Relaxed structures from a DFT study of the reaction Ge-H* + InMe3 → Ge-InMe2* + CH4 (ligand exchange on a hydrogen-ended surface) on Ge(100)-(2×1), with one H on each dimer atom

They can include metastable forms and reference structures, such as a clean host or a free molecule. Learned potentials proposed many of the starting structures, and made any amorphous part.

A slab (C3Ge56H33In), relaxed in r2SCAN+rVV10 with the first 32 atoms held:
93
Lattice="11.3135 0 0 0 11.3135 0 0 0 27.5" pbc="T T F"
H 3.677 0.849 6.007
H 9.331 0.846 6
H 4.808 1.98 6.007
H 10.467 1.982 6
H 0.846 3.674 6
H 6.505 3.677 6.007
H 1.982 4.811 6
H 7.637 4.808 6.007
H 3.674 6.503 6
H 9.334 6.505 6.007
H 4.811 7.639 6
H 10.465 7.637 6.007
H 0.849 9.334 6.007
H 6.503 9.331 6
H 1.98 10.465 6.007
H 7.639 10.467 6
Ge 2.828 0 6.937
Ge 8.485 0 6.937
Ge 0 2.828 6.937
Ge 5.657 2.828 6.937
Ge 2.828 5.657 6.937
Ge 8.485 5.657 6.937
Ge 0 8.485 6.937
Ge 5.657 8.485 6.937
Ge 1.414 1.414 8.352
Ge 7.071 1.414 8.352
Ge 4.243 4.243 8.352
Ge 9.899 4.243 8.352
Ge 1.414 7.071 8.352
Ge 7.071 7.071 8.352
Ge 4.243 9.899 8.352
Ge 9.899 9.899 8.352
Ge 11.29 0.021 9.757
Ge 2.808 2.849 9.758
Ge 8.507 2.806 9.758
Ge 0.022 5.635 9.759
Ge 5.636 5.679 9.757
Ge 2.851 8.464 9.758
Ge 8.461 8.508 9.758
Ge 5.679 11.291 9.759
Ge 4.243 1.413 11.086
Ge 7.069 4.241 11.082
Ge 9.898 7.073 11.084
Ge 1.416 9.902 11.082
Ge 9.896 1.41 11.252
Ge 1.416 4.241 11.252
Ge 4.247 7.074 11.252
Ge 7.07 9.899 11.257
Ge 5.659 2.827 12.447
Ge 8.483 5.657 12.444
Ge 0.001 8.487 12.443
Ge 2.829 11.311 12.448
Ge 8.479 0.003 12.72
Ge 0 2.821 12.706
Ge 2.836 5.657 12.706
Ge 5.654 8.492 12.721
Ge 1.494 1.33 14
Ge 6.984 1.499 14.015
Ge 4.327 4.163 13.999
Ge 9.814 4.312 13.989
Ge 7.139 6.979 14.007
Ge 1.346 7.157 13.99
Ge 9.991 9.831 14.006
Ge 4.157 9.986 14.016
Ge 10.814 6.157 15.237
Ge 9.053 7.918 15.207
Ge 5.113 0.544 15.269
Ge 3.351 2.306 15.254
Ge 7.96 3.359 15.266
Ge 6.19 5.114 15.27
Ge 2.297 9.011 15.268
Ge 0.541 10.781 15.271
H 8.362 0.05 16.499
H 5.611 8.629 16.468
H 5.472 0.187 16.716
H 2.97 2.687 16.695
H 8.353 2.997 16.705
H 5.813 5.485 16.712
H 11.164 5.807 16.693
H 8.748 8.225 16.705
H 2.657 8.619 16.708
H 0.169 11.159 16.713
C 5.658 8.642 17.56
C 8.329 11.306 17.591
H 7.654 0.777 17.94
H 5.453 7.637 17.93
H 4.87 9.31 17.914
H 9.327 0.194 17.981
In 7.605 9.353 18.231
H 8.497 7.193 19.692
H 9.736 8.463 19.74
C 8.666 8.266 19.785
H 8.303 8.582 20.765

A slab (C3Ge56H33In), relaxed in r2SCAN+rVV10 with the first 32 atoms held:
93
Lattice="11.3135 0 0 0 11.3135 0 0 0 27.5" pbc="T T F"
H 3.677 0.849 6.007
H 9.331 0.846 6
H 4.808 1.98 6.007
H 10.467 1.982 6
H 0.846 3.674 6
H 6.505 3.677 6.007
H 1.982 4.811 6
H 7.637 4.808 6.007
H 3.674 6.503 6
H 9.334 6.505 6.007
H 4.811 7.639 6
H 10.465 7.637 6.007
H 0.849 9.334 6.007
H 6.503 9.331 6
H 1.98 10.465 6.007
H 7.639 10.467 6
Ge 2.828 0 6.937
Ge 8.485 0 6.937
Ge 0 2.828 6.937
Ge 5.657 2.828 6.937
Ge 2.828 5.657 6.937
Ge 8.485 5.657 6.937
Ge 0 8.485 6.937
Ge 5.657 8.485 6.937
Ge 1.414 1.414 8.352
Ge 7.071 1.414 8.352
Ge 4.243 4.243 8.352
Ge 9.899 4.243 8.352
Ge 1.414 7.071 8.352
Ge 7.071 7.071 8.352
Ge 4.243 9.899 8.352
Ge 9.899 9.899 8.352
Ge 11.291 0.021 9.756
Ge 2.808 2.849 9.758
Ge 8.507 2.806 9.757
Ge 0.022 5.635 9.758
Ge 5.635 5.68 9.757
Ge 2.851 8.463 9.757
Ge 8.462 8.509 9.758
Ge 5.679 11.292 9.759
Ge 4.243 1.414 11.086
Ge 7.069 4.241 11.081
Ge 9.898 7.072 11.083
Ge 1.415 9.901 11.081
Ge 9.896 1.41 11.251
Ge 1.415 4.241 11.252
Ge 4.247 7.074 11.252
Ge 7.07 9.9 11.257
Ge 5.66 2.827 12.446
Ge 8.483 5.657 12.443
Ge 0.001 8.487 12.442
Ge 2.829 11.311 12.446
Ge 8.479 0.004 12.719
Ge -0.001 2.821 12.705
Ge 2.835 5.657 12.705
Ge 5.654 8.492 12.72
Ge 1.493 1.33 13.998
Ge 6.984 1.499 14.014
Ge 4.326 4.163 13.998
Ge 9.814 4.312 13.989
Ge 7.139 6.979 14.006
Ge 1.345 7.156 13.989
Ge 9.992 9.831 14.004
Ge 4.157 9.986 14.013
Ge 10.812 6.158 15.237
Ge 9.051 7.92 15.206
Ge 5.112 0.544 15.266
Ge 3.35 2.306 15.252
Ge 7.959 3.36 15.267
Ge 6.188 5.115 15.269
Ge 2.297 9.011 15.267
Ge 0.541 10.781 15.268
H 8.365 0.023 16.466
H 5.611 8.613 16.495
H 5.469 0.187 16.714
H 2.971 2.684 16.694
H 8.35 3.001 16.708
H 5.81 5.487 16.71
H 11.161 5.808 16.693
H 8.74 8.226 16.704
H 2.657 8.621 16.707
H 0.169 11.159 16.709
C 5.662 8.645 17.587
C 8.333 11.303 17.558
H 9.331 0.202 17.942
H 7.656 0.78 17.89
H 4.88 9.324 17.932
H 5.452 7.648 17.975
In 7.616 9.359 18.233
H 9.765 8.465 19.711
H 8.489 7.231 19.756
C 8.69 8.301 19.798
H 8.369 8.67 20.774

A slab (C3Ge56H33In), relaxed in r2SCAN+rVV10 with the first 32 atoms held:
93
Lattice="11.3135 0 0 0 11.3135 0 0 0 27.5" pbc="T T F"
H 3.677 0.849 6.007
H 9.331 0.846 6
H 4.808 1.98 6.007
H 10.467 1.982 6
H 0.846 3.674 6
H 6.505 3.677 6.007
H 1.982 4.811 6
H 7.637 4.808 6.007
H 3.674 6.503 6
H 9.334 6.505 6.007
H 4.811 7.639 6
H 10.465 7.637 6.007
H 0.849 9.334 6.007
H 6.503 9.331 6
H 1.98 10.465 6.007
H 7.639 10.467 6
Ge 2.828 0 6.937
Ge 8.485 0 6.937
Ge 0 2.828 6.937
Ge 5.657 2.828 6.937
Ge 2.828 5.657 6.937
Ge 8.485 5.657 6.937
Ge 0 8.485 6.937
Ge 5.657 8.485 6.937
Ge 1.414 1.414 8.352
Ge 7.071 1.414 8.352
Ge 4.243 4.243 8.352
Ge 9.899 4.243 8.352
Ge 1.414 7.071 8.352
Ge 7.071 7.071 8.352
Ge 4.243 9.899 8.352
Ge 9.899 9.899 8.352
Ge 11.291 0.022 9.758
Ge 8.508 2.806 9.756
Ge 2.805 2.851 9.759
Ge 0.022 5.635 9.759
Ge 5.635 5.678 9.758
Ge 2.851 8.462 9.757
Ge 8.463 8.507 9.759
Ge 5.678 11.292 9.758
Ge 4.242 1.413 11.084
Ge 7.069 4.238 11.081
Ge 9.899 7.07 11.086
Ge 1.418 9.901 11.081
Ge 9.9 1.416 11.254
Ge 1.413 4.243 11.257
Ge 4.241 7.07 11.253
Ge 7.071 9.899 11.254
Ge 2.829 0 12.446
Ge 5.656 2.826 12.446
Ge 8.485 5.649 12.444
Ge 0.006 8.486 12.443
Ge 8.481 0.006 12.712
Ge -0.001 2.827 12.719
Ge 2.829 5.656 12.717
Ge 5.65 8.488 12.712
Ge 1.499 1.329 14.005
Ge 6.986 1.499 14.007
Ge 4.325 4.156 14.003
Ge 9.81 4.32 14.011
Ge 7.136 6.974 13.991
Ge 1.336 7.159 14.006
Ge 9.993 9.832 13.993
Ge 4.157 9.983 14.008
Ge 9.023 7.943 15.204
Ge 5.128 0.527 15.27
Ge 3.361 2.294 15.266
Ge 7.949 3.355 15.278
Ge 6.181 5.121 15.271
Ge 10.793 6.179 15.262
Ge 2.299 9.018 15.276
Ge 0.535 10.785 15.273
H 8.581 8.384 16.632
H 5.508 0.147 16.71
H 2.979 2.677 16.706
H 8.325 2.966 16.716
H 5.781 5.519 16.7
H 11.165 5.817 16.707
H 2.685 8.64 16.714
H 0.144 11.179 16.705
H 9.098 5.26 17.996
H 0.28 8.064 17.953
H 7.442 5.61 18.53
C 8.498 5.782 18.742
H 6.454 9.035 18.701
H 11.133 9.624 18.663
In 8.967 7.907 18.793
C 11.049 8.543 18.77
H 7.657 10.337 18.807
C 7.383 9.349 19.178
H 8.725 5.337 19.714
H 0.224 8.252 19.702
H 7.202 9.426 20.252

A slab (C3Ge56H33In), relaxed in r2SCAN+rVV10 with the first 32 atoms held:
93
Lattice="11.3135 0 0 0 11.3135 0 0 0 27.5" pbc="T T F"
H 3.677 0.848 6.007
H 9.331 0.846 6
H 4.808 1.98 6.007
H 10.467 1.982 6
H 0.846 3.674 6
H 6.505 3.677 6.007
H 1.982 4.811 6
H 7.637 4.808 6.007
H 3.674 6.503 6
H 9.334 6.505 6.007
H 4.811 7.639 6
H 10.465 7.637 6.007
H 0.848 9.334 6.007
H 6.503 9.331 6
H 1.98 10.465 6.007
H 7.639 10.467 6
Ge 2.828 0 6.937
Ge 8.485 0 6.937
Ge 0 2.828 6.937
Ge 5.657 2.828 6.937
Ge 2.828 5.657 6.937
Ge 8.485 5.657 6.937
Ge 0 8.485 6.937
Ge 5.657 8.485 6.937
Ge 1.414 1.414 8.352
Ge 7.071 1.414 8.352
Ge 4.243 4.243 8.352
Ge 9.899 4.243 8.352
Ge 1.414 7.071 8.352
Ge 7.071 7.071 8.352
Ge 4.243 9.899 8.352
Ge 9.899 9.899 8.352
Ge 11.29 0.021 9.756
Ge 2.808 2.849 9.757
Ge 8.507 2.806 9.757
Ge 0.022 5.635 9.759
Ge 5.635 5.68 9.757
Ge 2.851 8.463 9.757
Ge 8.461 8.509 9.758
Ge 5.679 11.291 9.759
Ge 4.243 1.413 11.084
Ge 7.069 4.242 11.081
Ge 9.898 7.073 11.082
Ge 1.415 9.901 11.08
Ge 9.896 1.41 11.252
Ge 1.416 4.241 11.252
Ge 4.247 7.074 11.252
Ge 7.07 9.9 11.257
Ge 5.659 2.827 12.445
Ge 8.483 5.657 12.441
Ge 0 8.488 12.441
Ge 2.829 11.311 12.445
Ge 8.478 0.003 12.72
Ge 0 2.821 12.704
Ge 2.835 5.657 12.704
Ge 5.653 8.492 12.72
Ge 1.494 1.33 13.996
Ge 6.984 1.5 14.013
Ge 4.327 4.163 13.996
Ge 9.814 4.312 13.987
Ge 7.139 6.978 14.005
Ge 1.345 7.157 13.987
Ge 9.991 9.831 14.004
Ge 4.156 9.986 14.013
Ge 10.814 6.156 15.235
Ge 9.053 7.917 15.205
Ge 5.112 0.545 15.265
Ge 3.35 2.307 15.251
Ge 7.96 3.36 15.264
Ge 6.189 5.115 15.267
Ge 2.296 9.011 15.265
Ge 0.541 10.782 15.267
H 8.361 0.042 16.48
H 5.614 8.636 16.469
H 5.471 0.187 16.712
H 2.969 2.687 16.692
H 8.352 3 16.704
H 5.81 5.486 16.708
H 11.164 5.806 16.691
H 8.746 8.226 16.703
H 2.656 8.62 16.705
H 0.17 11.16 16.709
C 5.66 8.646 17.561
C 8.33 11.312 17.572
H 7.656 0.787 17.914
H 5.462 7.639 17.928
H 4.869 9.309 17.917
H 9.329 0.202 17.958
In 7.606 9.364 18.23
H 9.743 8.436 19.704
H 8.445 7.225 19.754
C 8.666 8.292 19.794
H 8.354 8.668 20.77

A slab (C2Ge56H29In), relaxed in r2SCAN+rVV10 with the first 32 atoms held:
88
Lattice="11.3135 0 0 0 11.3135 0 0 0 27.5" pbc="T T F"
H 3.677 0.849 6.007
H 9.331 0.846 6
H 4.808 1.98 6.007
H 10.467 1.982 6
H 0.846 3.674 6
H 6.505 3.677 6.007
H 1.982 4.811 6
H 7.637 4.808 6.007
H 3.674 6.503 6
H 9.334 6.505 6.007
H 4.811 7.639 6
H 10.465 7.637 6.007
H 0.849 9.334 6.007
H 6.503 9.331 6
H 1.98 10.465 6.007
H 7.639 10.467 6
Ge 2.828 0 6.937
Ge 8.485 0 6.937
Ge 0 2.828 6.937
Ge 5.657 2.828 6.937
Ge 2.828 5.657 6.937
Ge 8.485 5.657 6.937
Ge 0 8.485 6.937
Ge 5.657 8.485 6.937
Ge 1.414 1.414 8.352
Ge 7.071 1.414 8.352
Ge 4.243 4.243 8.352
Ge 9.899 4.243 8.352
Ge 1.414 7.071 8.352
Ge 7.071 7.071 8.352
Ge 4.243 9.899 8.352
Ge 9.899 9.899 8.352
Ge 11.293 0.024 9.761
Ge 8.508 2.805 9.757
Ge 2.806 2.85 9.76
Ge 0.023 5.634 9.755
Ge 5.633 5.677 9.761
Ge 2.852 8.462 9.757
Ge 8.462 8.508 9.758
Ge 5.679 11.291 9.756
Ge 4.244 1.413 11.084
Ge 7.071 4.238 11.084
Ge 9.901 7.069 11.078
Ge 1.419 9.899 11.083
Ge 9.901 1.42 11.258
Ge 1.412 4.245 11.254
Ge 4.236 7.069 11.258
Ge 7.068 9.902 11.252
Ge 2.831 0 12.448
Ge 5.657 2.825 12.447
Ge 8.487 5.656 12.437
Ge 0.001 8.482 12.437
Ge 0.001 2.84 12.724
Ge 2.816 5.656 12.724
Ge 5.66 8.479 12.71
Ge 8.492 11.311 12.71
Ge 1.496 1.33 14.006
Ge 6.998 1.497 14.003
Ge 4.326 4.16 14.005
Ge 9.812 4.346 14.015
Ge 7.183 7.006 13.988
Ge 1.312 7.158 14.016
Ge 9.964 9.787 13.988
Ge 4.16 9.972 14.003
Ge 6.192 5.146 15.243
Ge 0.51 10.778 15.244
Ge 5.132 0.524 15.256
Ge 3.362 2.294 15.268
Ge 7.947 3.372 15.259
Ge 10.743 6.227 15.293
Ge 2.285 9.023 15.261
Ge 8.96 8.01 15.364
H 5.522 0.134 16.701
H 2.995 2.661 16.717
H 8.32 3.003 16.707
H 5.815 5.505 16.692
H 11.147 5.822 16.723
H 2.656 8.651 16.708
H 0.151 11.154 16.692
H 8.799 0.419 17.081
H 5.236 8.16 17.122
In 7.721 9.248 17.337
C 5.85 8.386 17.995
C 8.566 11.136 17.964
H 6.034 7.453 18.53
H 9.493 10.97 18.514
H 7.861 0.368 18.591
H 5.314 9.08 18.642

A slab (C2Ge56H29In), relaxed in r2SCAN+rVV10 with the first 32 atoms held:
88
Lattice="11.3135 0 0 0 11.3135 0 0 0 27.5" pbc="T T F"
H 3.677 0.849 6.007
H 9.331 0.846 6
H 4.808 1.98 6.007
H 10.467 1.982 6
H 0.846 3.674 6
H 6.505 3.677 6.007
H 1.982 4.811 6
H 7.637 4.808 6.007
H 3.674 6.503 6
H 9.334 6.505 6.007
H 4.811 7.639 6
H 10.465 7.637 6.007
H 0.849 9.334 6.007
H 6.503 9.331 6
H 1.98 10.465 6.007
H 7.639 10.467 6
Ge 2.828 0 6.937
Ge 8.485 0 6.937
Ge 0 2.828 6.937
Ge 5.657 2.828 6.937
Ge 2.828 5.657 6.937
Ge 8.485 5.657 6.937
Ge 0 8.485 6.937
Ge 5.657 8.485 6.937
Ge 1.414 1.414 8.352
Ge 7.071 1.414 8.352
Ge 4.243 4.243 8.352
Ge 9.899 4.243 8.352
Ge 1.414 7.071 8.352
Ge 7.071 7.071 8.352
Ge 4.243 9.899 8.352
Ge 9.899 9.899 8.352
Ge 11.292 0.024 9.76
Ge 8.508 2.805 9.757
Ge 2.806 2.851 9.759
Ge 0.022 5.634 9.754
Ge 5.633 5.678 9.761
Ge 2.852 8.462 9.757
Ge 8.462 8.508 9.757
Ge 5.679 11.291 9.756
Ge 4.244 1.414 11.083
Ge 7.072 4.239 11.083
Ge 9.9 7.07 11.077
Ge 1.417 9.899 11.082
Ge 9.901 1.421 11.259
Ge 1.412 4.245 11.254
Ge 4.237 7.068 11.258
Ge 7.069 9.902 11.252
Ge 2.829 0.002 12.445
Ge 5.657 2.826 12.447
Ge 8.488 5.658 12.438
Ge 0.001 8.482 12.436
Ge 0.001 2.841 12.724
Ge 2.817 5.655 12.723
Ge 5.659 8.479 12.708
Ge 8.492 11.31 12.71
Ge 1.496 1.331 14.006
Ge 7 1.498 14.002
Ge 4.327 4.16 14.006
Ge 9.812 4.346 14.015
Ge 7.184 7.009 13.989
Ge 1.312 7.158 14.015
Ge 9.964 9.786 13.987
Ge 4.158 9.971 13.997
Ge 5.133 0.521 15.248
Ge 6.192 5.147 15.242
Ge 0.511 10.778 15.241
Ge 3.365 2.292 15.267
Ge 7.946 3.373 15.26
Ge 10.744 6.227 15.294
Ge 2.285 9.024 15.258
Ge 8.962 8.012 15.367
H 5.52 0.129 16.694
H 3.004 2.653 16.72
H 8.316 3.006 16.709
H 5.818 5.504 16.692
H 11.15 5.822 16.724
H 2.656 8.655 16.706
H 0.153 11.151 16.691
H 5.254 8.136 17.024
H 8.83 0.423 17.057
In 7.706 9.274 17.315
C 5.807 8.434 17.915
C 8.553 11.161 17.942
H 7.831 0.415 18.528
H 5.968 7.547 18.529
H 5.223 9.166 18.472
H 9.455 10.993 18.532

A slab (C2Ge56H29In), relaxed in r2SCAN+rVV10 with the first 32 atoms held:
88
Lattice="11.3135 0 0 0 11.3135 0 0 0 27.5" pbc="T T F"
H 3.677 0.849 6.007
H 9.331 0.846 6
H 4.808 1.98 6.007
H 10.467 1.982 6
H 0.846 3.674 6
H 6.505 3.677 6.007
H 1.982 4.811 6
H 7.637 4.808 6.007
H 3.674 6.503 6
H 9.334 6.505 6.007
H 4.811 7.639 6
H 10.465 7.637 6.007
H 0.849 9.334 6.007
H 6.503 9.331 6
H 1.98 10.465 6.007
H 7.639 10.467 6
Ge 2.828 0 6.937
Ge 8.485 0 6.937
Ge 0 2.828 6.937
Ge 5.657 2.828 6.937
Ge 2.828 5.657 6.937
Ge 8.485 5.657 6.937
Ge 0 8.485 6.937
Ge 5.657 8.485 6.937
Ge 1.414 1.414 8.352
Ge 7.071 1.414 8.352
Ge 4.243 4.243 8.352
Ge 9.899 4.243 8.352
Ge 1.414 7.071 8.352
Ge 7.071 7.071 8.352
Ge 4.243 9.899 8.352
Ge 9.899 9.899 8.352
Ge 11.292 0.024 9.761
Ge 8.508 2.805 9.756
Ge 2.806 2.851 9.759
Ge 0.023 5.634 9.754
Ge 5.633 5.678 9.761
Ge 2.852 8.462 9.757
Ge 8.462 8.508 9.757
Ge 5.679 11.291 9.756
Ge 4.243 1.413 11.083
Ge 7.072 4.239 11.083
Ge 9.9 7.069 11.077
Ge 1.417 9.899 11.082
Ge 9.901 1.421 11.258
Ge 1.412 4.245 11.254
Ge 4.236 7.069 11.258
Ge 7.068 9.901 11.252
Ge 2.83 0 12.446
Ge 5.657 2.827 12.446
Ge 8.488 5.656 12.437
Ge 0 8.482 12.436
Ge 0.001 2.84 12.723
Ge 2.817 5.655 12.723
Ge 5.66 8.478 12.71
Ge 8.492 11.31 12.708
Ge 1.496 1.331 14.004
Ge 6.999 1.497 14
Ge 4.327 4.161 14.005
Ge 9.812 4.345 14.015
Ge 7.185 7.007 13.988
Ge 1.311 7.158 14.013
Ge 9.964 9.787 13.987
Ge 4.158 9.971 14
Ge 6.193 5.146 15.243
Ge 0.511 10.778 15.241
Ge 5.132 0.523 15.25
Ge 3.363 2.294 15.265
Ge 7.947 3.37 15.26
Ge 10.744 6.227 15.293
Ge 2.284 9.023 15.258
Ge 8.961 8.011 15.366
H 5.52 0.136 16.696
H 2.999 2.659 16.715
H 8.318 2.996 16.706
H 5.818 5.505 16.691
H 11.148 5.823 16.723
H 2.651 8.652 16.706
H 0.157 11.15 16.693
H 5.237 8.165 17.01
H 9.023 0.343 17.168
In 7.707 9.266 17.318
C 5.801 8.43 17.906
C 8.565 11.129 18.004
H 7.794 0.442 18.452
H 5.954 7.522 18.49
H 5.23 9.151 18.491
H 9.341 10.925 18.743

A slab (C2Ge56H29In), relaxed in r2SCAN+rVV10 with the first 32 atoms held:
88
Lattice="11.3135 0 0 0 11.3135 0 0 0 27.5" pbc="T T F"
H 3.677 0.848 6.007
H 9.331 0.846 6
H 4.808 1.98 6.007
H 10.467 1.982 6
H 0.846 3.674 6
H 6.505 3.677 6.007
H 1.982 4.811 6
H 7.637 4.808 6.007
H 3.674 6.503 6
H 9.334 6.505 6.007
H 4.811 7.639 6
H 10.465 7.637 6.007
H 0.848 9.334 6.007
H 6.503 9.331 6
H 1.98 10.465 6.007
H 7.639 10.467 6
Ge 2.828 0 6.937
Ge 8.485 0 6.937
Ge 0 2.828 6.937
Ge 5.657 2.828 6.937
Ge 2.828 5.657 6.937
Ge 8.485 5.657 6.937
Ge 0 8.485 6.937
Ge 5.657 8.485 6.937
Ge 1.414 1.414 8.352
Ge 7.071 1.414 8.352
Ge 4.243 4.243 8.352
Ge 9.899 4.243 8.352
Ge 1.414 7.071 8.352
Ge 7.071 7.071 8.352
Ge 4.243 9.899 8.352
Ge 9.899 9.899 8.352
Ge 11.292 0.024 9.761
Ge 8.508 2.805 9.757
Ge 2.806 2.851 9.759
Ge 0.022 5.634 9.755
Ge 5.633 5.678 9.761
Ge 2.852 8.462 9.757
Ge 8.462 8.508 9.758
Ge 5.679 11.292 9.756
Ge 4.243 1.413 11.084
Ge 7.072 4.239 11.083
Ge 9.901 7.069 11.077
Ge 1.418 9.899 11.083
Ge 9.901 1.421 11.258
Ge 1.412 4.245 11.254
Ge 4.236 7.07 11.258
Ge 7.068 9.902 11.252
Ge 2.83 0 12.447
Ge 5.657 2.827 12.446
Ge 8.488 5.656 12.437
Ge 0 8.482 12.437
Ge 0 2.841 12.723
Ge 2.816 5.656 12.723
Ge 5.66 8.479 12.71
Ge 8.491 11.31 12.709
Ge 1.495 1.33 14.004
Ge 6.998 1.497 14.001
Ge 4.326 4.162 14.005
Ge 9.812 4.345 14.015
Ge 7.184 7.006 13.987
Ge 1.311 7.158 14.015
Ge 9.964 9.787 13.987
Ge 4.16 9.971 14.003
Ge 6.193 5.146 15.242
Ge 0.51 10.778 15.242
Ge 5.131 0.527 15.252
Ge 3.361 2.296 15.265
Ge 7.946 3.371 15.26
Ge 10.743 6.227 15.293
Ge 2.284 9.024 15.26
Ge 8.96 8.01 15.365
H 5.519 0.14 16.698
H 2.997 2.66 16.715
H 8.317 3.002 16.708
H 5.818 5.505 16.692
H 11.148 5.823 16.724
H 2.652 8.653 16.708
H 0.152 11.153 16.692
H 5.256 8.107 17.05
H 8.897 0.388 17.086
In 7.709 9.26 17.321
C 5.812 8.421 17.934
C 8.559 11.143 17.96
H 7.818 0.419 18.501
H 5.229 9.158 18.484
H 5.977 7.543 18.56
H 9.422 10.963 18.603

A slab (C2Ge56H29In), relaxed in r2SCAN+rVV10 with the first 32 atoms held:
88
Lattice="11.3135 0 0 0 11.3135 0 0 0 27.5" pbc="T T F"
H 3.677 0.849 6.007
H 9.331 0.846 6
H 4.808 1.98 6.007
H 10.467 1.982 6
H 0.846 3.674 6
H 6.505 3.677 6.007
H 1.982 4.811 6
H 7.637 4.808 6.007
H 3.674 6.503 6
H 9.334 6.505 6.007
H 4.811 7.639 6
H 10.465 7.637 6.007
H 0.849 9.334 6.007
H 6.503 9.331 6
H 1.98 10.465 6.007
H 7.639 10.467 6
Ge 2.828 0 6.937
Ge 8.485 0 6.937
Ge 0 2.828 6.937
Ge 5.657 2.828 6.937
Ge 2.828 5.657 6.937
Ge 8.485 5.657 6.937
Ge 0 8.485 6.937
Ge 5.657 8.485 6.937
Ge 1.414 1.414 8.352
Ge 7.071 1.414 8.352
Ge 4.243 4.243 8.352
Ge 9.899 4.243 8.352
Ge 1.414 7.071 8.352
Ge 7.071 7.071 8.352
Ge 4.243 9.899 8.352
Ge 9.899 9.899 8.352
Ge 11.292 0.024 9.761
Ge 8.508 2.805 9.757
Ge 2.806 2.851 9.759
Ge 0.022 5.635 9.754
Ge 5.633 5.678 9.761
Ge 2.852 8.463 9.757
Ge 8.462 8.508 9.757
Ge 5.678 11.292 9.755
Ge 4.243 1.413 11.083
Ge 7.072 4.239 11.082
Ge 9.901 7.07 11.077
Ge 1.418 9.899 11.083
Ge 9.901 1.421 11.258
Ge 1.412 4.245 11.254
Ge 4.236 7.07 11.258
Ge 7.069 9.902 11.251
Ge 2.83 0.001 12.447
Ge 5.656 2.827 12.445
Ge 8.488 5.657 12.436
Ge 0.001 8.483 12.438
Ge 0 2.841 12.722
Ge 2.816 5.657 12.723
Ge 5.66 8.479 12.708
Ge 8.491 11.311 12.709
Ge 1.495 1.331 14.004
Ge 6.999 1.498 14
Ge 4.326 4.162 14.003
Ge 9.812 4.346 14.013
Ge 7.184 7.008 13.987
Ge 1.313 7.16 14.016
Ge 9.964 9.787 13.988
Ge 4.16 9.973 14.002
Ge 6.192 5.147 15.241
Ge 0.51 10.779 15.242
Ge 5.132 0.527 15.251
Ge 3.361 2.296 15.265
Ge 7.947 3.373 15.257
Ge 10.744 6.227 15.292
Ge 2.286 9.026 15.26
Ge 8.962 8.009 15.366
H 5.522 0.139 16.697
H 2.995 2.662 16.714
H 8.319 3.004 16.704
H 5.816 5.504 16.69
H 11.148 5.822 16.723
H 2.655 8.656 16.708
H 0.149 11.156 16.691
H 8.779 0.419 17.072
H 5.231 8.174 17.064
In 7.713 9.246 17.334
C 5.824 8.395 17.953
C 8.552 11.139 17.959
H 5.987 7.461 18.491
H 9.481 10.979 18.507
H 7.845 0.37 18.585
H 5.276 9.092 18.585
